Relaxed crystal structures

BiIrTe (P213), relaxed in r2SCAN+D4:
{"group": "P2_13", "cell": {"a": 6.544}, "sites": [["Ir", "4a", 0.9932, 0.9932, 0.9932], ["Bi", "4a", 0.6312, 0.6312, 0.6312], ["Te", "4a", 0.3746, 0.3746, 0.3746]]}

BiTeF (R-3m), relaxed in r2SCAN+D4:
{"group": "R-3m", "cell": {"a": 4.187, "c": 31.806}, "sites": [["Bi", "6c", 0, 0, 0.1091], ["F", "6c", 0, 0, 0.1944], ["Te", "6c", 0, 0, 0.3864]]}

LaBiO2Te (Cmcm), relaxed in r2SCAN+D4:
{"group": "Cmcm", "cell": {"a": 5.732, "b": 12.847, "c": 5.735}, "sites": [["Bi", "4c", 0, 0.088, 0.25], ["La", "4c", 0, 0.3996, 0.25], ["Te", "4c", 0, 0.7466, 0.25], ["O", "8e", 0.2423, 0, 0]]}

LuBiO2Te (Cmcm), relaxed in r2SCAN+D4:
{"group": "Cmcm", "cell": {"a": 5.539, "b": 12.458, "c": 5.521}, "sites": [["Bi", "4c", 0, 0.0977, 0.25], ["Lu", "4c", 0, 0.4146, 0.25], ["Te", "4c", 0, 0.7497, 0.25], ["O", "8e", 0.2558, 0, 0]]}

BiCuOTe (P4/nmm), relaxed in r2SCAN+D4:
{"group": "P4/nmm", "origin": 2, "cell": {"a": 4.011, "c": 9.579}, "sites": [["Bi", "2c", 0.25, 0.25, 0.1268], ["Cu", "2b", 0.75, 0.25, 0.5], ["O", "2a", 0.75, 0.25, 0], ["Te", "2c", 0.25, 0.25, 0.6789]]}

Bi2O2Te (P-3m1), relaxed in r2SCAN+D4:
{"group": "P-3m1", "cell": {"a": 4.06, "c": 7.322}, "sites": [["Bi", "2d", "1/3", "2/3", 0.2995], ["O", "2d", "1/3", "2/3", 0.6126], ["Te", "1a", 0, 0, 0]]}

La3Bi5O8Te4 (Cm), relaxed in r2SCAN+D4:
{"group": "Cm", "cell": {"a": 11.409, "b": 11.41, "c": 7.021, "beta": 114.04}, "sites": [["Bi", "2a", 0.0406, 0, 0.1767], ["Bi", "2a", 0.545, 0, 0.18], ["Bi", "2a", 0.6976, 0, 0.8053], ["Bi", "4b", 0.9528, 0.2501, 0.8193], ["La", "2a", 0.1985, 0, 0.7997], ["La", "4b", 0.2988, 0.2501, 0.2012], ["Te", "2a", 0.3733, 0, 0.497], ["Te", "2a", 0.8728, 0, 0.4964], ["Te", "4b", 0.1259, 0.252, 0.5084], ["O", "4b", 0.1193, 0.126, 0.0008], ["O", "4b", 0.3783, 0.1257, 0.001], ["O", "4b", 0.6212, 0.1221, -0.0024], ["O", "4b", 0.8745, 0.1227, -0.0023]]}

LaBi3O4Te2 (C2/m), relaxed in r2SCAN+D4:
{"group": "C2/m", "cell": {"a": 11.352, "b": 11.348, "c": 7.001, "beta": 113.94}, "sites": [["La", "4i", 0.175, 0, 0.2006], ["Bi", "4i", 0.6717, 0, 0.187], ["Bi", "8j", 0.9219, 0.2504, 0.1873], ["Te", "2c", 0, 0, 0.5], ["Te", "2d", 0, 0.5, 0.5], ["Te", "4f", 0.25, 0.25, 0.5], ["O", "4g", 0, 0.1298, 0], ["O", "4g", 0, 0.3765, 0], ["O", "8j", 0.2529, 0.1269, -0.0021]]}

LaBi3O4Te2 (Cmcm), relaxed in r2SCAN+D4:
{"group": "Cmcm", "cell": {"a": 5.675, "b": 12.807, "c": 11.345}, "sites": [["La", "4c", 0, 0.3541, 0.25], ["Bi", "4c", 0, 0.6607, 0.25], ["Bi", "8f", 0, 0.8436, -0.0033], ["Te", "4c", 0, 1.0029, 0.25], ["Te", "4b", 0, 0.5, 0], ["O", "16h", 0.2541, 0.2517, 0.1232]]}

LaBi3O4Te2 (P-1), relaxed in r2SCAN+D4:
{"group": "P-1", "cell": {"a": 8.026, "b": 8.031, "c": 6.998, "alpha": 106.71, "beta": 73.34, "gamma": 89.99}, "sites": [["La", "2i", 0.8249, 0.9248, 0.2007], ["Bi", "2i", 0.3305, 0.919, 0.1826], ["Bi", "2i", 0.8277, 0.4231, 0.1855], ["Bi", "2i", 0.3263, 0.4248, 0.1933], ["Te", "2i", 0.0023, 0.2502, 0.4952], ["Te", "2i", 0.4999, 0.252, 0.5039], ["O", "2i", 0.13, 0.8693, -0.0005], ["O", "2i", 0.3761, 0.623, -0.0005], ["O", "2i", 0.6203, 0.8725, 0.9968], ["O", "2i", 0.8746, 0.6182, 0.9968]]}

La2Bi4O6Te3 (C2/m), relaxed in r2SCAN+D4:
{"group": "C2/m", "cell": {"a": 17.081, "b": 5.699, "c": 7.005, "beta": 113.84}, "sites": [["La", "4i", 0.7833, 0, 0.2002], ["Bi", "4i", 0.1132, 0, 0.181], ["Bi", "4i", 0.4474, 0, 0.1874], ["Te", "2c", 0, 0, 0.5], ["Te", "4i", 0.3318, 0, 0.491], ["O", "4g", 0, 0.2505, 0], ["O", "8j", 0.163, 0.2509, -0.0002]]}

La2Bi4O6Te3 (C2/m), relaxed in r2SCAN+D4:
{"group": "C2/m", "cell": {"a": 17.664, "b": 4.038, "c": 12.051, "beta": 133.49}, "sites": [["La", "4i", 0.1519, 0, 0.817], ["Bi", "4i", 0.1551, 0, 0.1533], ["Bi", "4i", 0.1582, 0, 0.4897], ["Te", "4i", 0.5052, 0, 0.8402], ["Te", "2d", 0, 0.5, 0.5], ["O", "4i", 0.2486, 0, 0.0877], ["O", "4i", 0.2515, 0, 0.7429], ["O", "4i", 0.2524, 0, 0.4224]]}

La2Bi4O6Te3 (C2/m), relaxed in r2SCAN+rVV10:
{"group": "C2/m", "cell": {"a": 13.412, "b": 4.03, "c": 12.058, "beta": 107.81}, "sites": [["La", "4i", 0.1483, 0, 0.7165], ["Bi", "4i", 0.1567, 0, 0.0508], ["Bi", "4i", 0.1596, 0, 0.3832], ["Te", "4i", 0.4999, 0, 0.8342], ["Te", "2d", 0, 0.5, 0.5], ["O", "4i", 0.2507, 0, 0.2501], ["O", "4i", 0.2505, 0, 0.9213], ["O", "4i", 0.2501, 0, 0.5798]]}

La3Bi5O8Te4 (Cm), relaxed in r2SCAN+D4:
{"group": "Cm", "cell": {"a": 17.57, "b": 4.046, "c": 16.092, "beta": 133.21}, "sites": [["La", "2a", 0.099, 0, 0.9492], ["La", "2a", 0.0988, 0, 0.2037], ["La", "2a", 0.4058, 0, 0.9323], ["Bi", "2a", 0.0942, 0, 0.6972], ["Bi", "2a", 0.097, 0, 0.4536], ["Bi", "2a", 0.4067, 0, 0.6818], ["Bi", "2a", 0.4116, 0, 0.1907], ["Bi", "2a", 0.4067, 0, 0.4342], ["Te", "2a", 0.7501, 0, 0.1906], ["Te", "2a", 0.7508, 0, 0.9391], ["Te", "2a", 0.7544, 0, 0.6911], ["Te", "2a", 0.7534, 0, 0.4414], ["O", "2a", 0.0035, 0, 0.0052], ["O", "2a", 0.9998, 0, 0.7445], ["O", "2a", 1.0004, 0, 0.2616], ["O", "2a", -0.0003, 0, 0.5018], ["O", "2a", 0.5004, 0, 0.8713], ["O", "2a", 0.5001, 0, 0.1348], ["O", "2a", 0.503, 0, 0.6261], ["O", "2a", 0.5045, 0, 0.3836]]}

La3Bi5O8Te4 (P4mm), relaxed in r2SCAN+D4:
{"group": "P4mm", "cell": {"a": 4.037, "c": 25.568}, "sites": [["La", "1a", 0, 0, 0.0496], ["La", "1b", 0.5, 0.5, 0.4559], ["La", "1b", 0.5, 0.5, 0.953], ["Bi", "1a", 0, 0, 0.2062], ["Bi", "1b", 0.5, 0.5, 0.2998], ["Bi", "1a", 0, 0, 0.551], ["Bi", "1a", 0, 0, 0.703], ["Bi", "1b", 0.5, 0.5, 0.7967], ["Te", "1b", 0.5, 0.5, 0.1319], ["Te", "1a", 0, 0, 0.3769], ["Te", "1b", 0.5, 0.5, 0.6287], ["Te", "1a", 0, 0, 0.8738], ["O", "2c", 0.5, 0, 0.0021], ["O", "2c", 0.5, 0, 0.2538], ["O", "2c", 0.5, 0, 0.5047], ["O", "2c", 0.5, 0, 0.7507]]}
